Relaxed surfaces of TeAs15Y12Tb4 (Im-3m)

Miller indices refer to the conventional cell with roughly a = 11.7 Å. A slab's termination, or an adsorbate's site, needn't be the most stable one. Unless it was free, the lattice is the bulk crystal's, which may come from another functional.

A (100) slab (30 As, 8 Tb, 2 Te and 24 Y atoms), relaxed in r2SCAN+rVV10 with the first 32 atoms held:
64
Lattice="11.6565 0 0 0 11.6565 0 0 0 24.2358" pbc="T T F"
Y 5.828 5.828 10.491
As 2.912 0 10.602
Y 5.828 0 10.604
As 8.744 0 10.602
As 0 2.912 10.602
Tb 2.914 2.914 10.604
As 5.828 2.916 10.606
Tb 8.742 2.914 10.604
Y 0 5.828 10.604
As 2.916 5.828 10.606
As 8.74 5.828 10.606
As 0 8.744 10.602
Tb 2.914 8.742 10.604
As 5.828 8.74 10.606
Tb 8.742 8.742 10.604
Y 0 0 10.718
As 0 0 13.518
Y 2.914 0 13.518
As 5.828 0 13.518
Y 8.742 0 13.518
Y 5.828 2.801 13.518
Y 0 2.914 13.518
As 2.916 2.916 13.518
As 8.74 2.916 13.518
As 0 5.828 13.518
Y 2.801 5.828 13.518
Te 5.828 5.828 13.518
Y 8.856 5.828 13.518
Y 0 8.742 13.518
As 2.916 8.74 13.518
As 8.74 8.74 13.518
Y 5.828 8.856 13.518
Te 0 0 7.334
As 5.828 0 7.628
As 2.914 2.914 7.636
As 8.743 2.914 7.636
As 0 5.828 7.628
As 5.828 5.828 7.595
As 2.914 8.743 7.636
As 8.743 8.743 7.636
Y 3.032 0 7.814
Y 8.624 0 7.814
Y 5.828 2.926 7.8
Y 0 3.032 7.814
Y 2.926 5.828 7.8
Y 8.731 5.828 7.8
Y 0 8.624 7.814
Y 5.828 8.731 7.8
Y 0 0 16.327
Y 5.828 0 16.344
Tb 2.91 2.91 16.32
Tb 8.747 2.91 16.32
Y 0 5.828 16.344
Tb 2.91 8.747 16.32
Tb 8.747 8.747 16.32
As 2.915 0 16.473
As 8.741 0 16.473
As 0 2.915 16.473
As 5.828 2.919 16.481
As 2.919 5.828 16.481
Y 5.828 5.828 16.493
As 8.738 5.828 16.481
As 0 8.741 16.473
As 5.828 8.738 16.481
